Relaxed structures: Fm-3m Ag(111) on Fm-3m Pb(100)

5 cells of Ag(111) on 3 of Pb(100), with [1-21] along [001]; the film is strained by +3.1% and −0.8% in the plane and −0.7% along its normal. The learned potential PET-MAD placed the film on the substrate, for up to three pairs of terminations. DFT then relaxed up to 6 Å on each side of the interface, with the rest of the substrate held and the rest of the film rigid, and the same atoms of each slab alone.

The interface (Ag25Pb15), relaxed in r2SCAN+rVV10:
40
Lattice="3.5091 3.5091 0 -7.0181 3.5091 0 0 0 35.84" pbc="T T F"
Pb -3.511 3.505 7.045
Pb -0.002 3.505 7.045
Pb -3.511 7.014 7.045
Pb -1.76 1.749 9.415
Pb 1.749 1.749 9.415
Pb -1.76 5.258 9.415
Pb 0 0 11.978
Pb -3.509 3.509 11.978
Pb 0 3.509 11.978
Pb 1.721 1.742 14.356
Pb -1.727 1.755 14.361
Pb -1.775 5.231 14.388
Pb -3.604 3.509 16.909
Pb 0.133 3.639 16.921
Pb -3.517 6.95 16.917
Ag -3.631 1.93 19.429
Ag -0.855 2.609 19.436
Ag 1.968 3.343 19.431
Ag -5.69 4.08 19.429
Ag -2.891 4.792 19.43
Ag -0.285 1.047 21.75
Ag -2.398 3.163 21.748
Ag 0.412 3.857 21.75
Ag -4.498 5.267 21.76
Ag -1.689 5.968 21.759
Ag -1.875 1.574 24.065
Ag 0.932 2.275 24.065
Ag -3.98 3.679 24.065
Ag -1.173 4.381 24.065
Ag -3.279 6.486 24.065
Ag -3.478 2.078 26.382
Ag -0.671 2.78 26.382
Ag 2.136 3.482 26.382
Ag -5.583 4.184 26.382
Ag -2.776 4.886 26.382
Ag -0.175 1.175 28.715
Ag -5.088 2.578 28.715
Ag -2.28 3.28 28.715
Ag 0.527 3.982 28.715
Ag -4.386 5.386 28.715

The strained slab of Fm-3m Ag(111) alone (Ag25), relaxed in r2SCAN+rVV10:
25
Lattice="3.5091 3.5091 0 -7.0181 3.5091 0 0 0 22.4" pbc="T T F"
Ag -3.606 1.947 6.546
Ag -0.797 2.647 6.547
Ag 2.008 3.353 6.547
Ag -5.714 4.054 6.547
Ag -2.905 4.755 6.548
Ag -0.296 1.049 8.884
Ag -2.401 3.153 8.882
Ag 0.406 3.855 8.882
Ag -4.507 5.258 8.883
Ag -1.699 5.961 8.881
Ag -1.898 1.554 11.204
Ag 0.909 2.255 11.204
Ag -4.004 3.659 11.204
Ag -1.196 4.361 11.204
Ag -3.302 6.466 11.204
Ag -3.501 2.058 13.521
Ag -0.694 2.76 13.521
Ag 2.113 3.462 13.521
Ag -5.607 4.164 13.521
Ag -2.799 4.865 13.521
Ag -0.198 1.155 15.854
Ag -5.111 2.558 15.854
Ag -2.304 3.26 15.854
Ag 0.504 3.962 15.854
Ag -4.409 5.365 15.854
